Relaxed point defects in NbCl5 (C2/m)

Each is one defect in a periodic cell, named by the atoms that it adds and removes. Nearby atoms may have rearranged, and its site needn't be the most stable one. Unless it was free, the lattice is the bulk crystal's, which may come from another functional.

One Nb vacancy (Cl60Nb11, net moment 1 μB), relaxed in r2SCAN+rVV10:
71
Lattice="-0.1094 0 11.5717 -9.1215 8.8566 -0.0108 -18.3524 0 11.5501" pbc="T T T"
Cl -2.292 2.081 1.343
Cl -5.053 3.361 1.401
Nb -6.164 1.961 2.844
Cl -13.4 7.125 4.137
Cl -4.307 1.736 4.21
Cl -7.18 3.446 4.207
Cl -10.199 5.457 4.382
Cl -1.026 0.015 4.521
Nb -9.172 6.888 5.797
Cl -5.094 3.476 7.149
Cl -14.177 5.484 7.142
Cl -5.14 0.078 7.239
Cl -7.977 1.804 7.214
Cl -8.155 5.451 7.221
Cl -17.064 7.184 7.179
Cl -11.015 7.152 7.167
Cl -11.224 3.393 7.314
Cl -20.375 8.845 7.422
Nb -15.185 6.968 8.526
Nb -6.123 2.05 8.585
Nb -12.246 1.951 8.731
Cl -7.057 0.084 9.873
Cl -4.226 1.809 9.9
Cl -13.339 7.21 9.896
Cl -7.142 3.472 10.012
Cl -16.233 5.607 9.994
Cl -22.312 8.828 10.045
Cl -10.395 1.742 10.104
Cl -13.323 3.376 10.133
Cl -10.26 5.297 10.134
Cl -19.45 7.152 10.105
Cl -18.637 3.302 10.17
Cl -16.889 2.357 10.311
Cl -10.143 8.723 10.253
Nb -9.3 6.903 11.413
Cl -14.289 5.443 12.901
Cl -8.236 5.425 12.897
Cl -26.287 8.631 12.925
Cl -8.084 1.759 12.994
Cl -17.189 7.147 12.959
Cl -11.045 7.15 12.951
Cl -5.259 0.005 13.063
Cl -11.274 3.441 13.116
Cl -20.32 5.506 13.112
Cl -23.255 7.101 13.134
Cl -11.338 0.033 13.221
Cl -18.697 1.777 13.184
Cl -14.174 1.76 13.152
Nb -15.333 6.866 14.31
Nb -12.31 2 14.515
Nb -21.416 6.907 14.529
Cl -7.217 -0.001 15.665
Cl -16.395 5.438 15.714
Cl -13.287 0.006 15.821
Cl -16.578 1.746 15.91
Cl -10.47 1.759 15.9
Cl -13.366 3.412 15.942
Cl -22.443 5.447 15.924
Cl -19.57 7.161 15.904
Cl -19.471 3.438 15.996
Cl -25.647 7.125 16.023
Nb -18.374 1.99 17.372
Cl -17.41 0.039 18.664
Cl -17.266 3.475 18.665
Cl -20.197 1.788 18.773
Cl -14.208 1.681 18.939
Cl -20.348 5.434 18.914
Cl -23.275 7.065 18.963
Nb -21.411 6.858 20.32
Cl -22.403 5.405 21.748
Cl -25.66 7.076 21.749
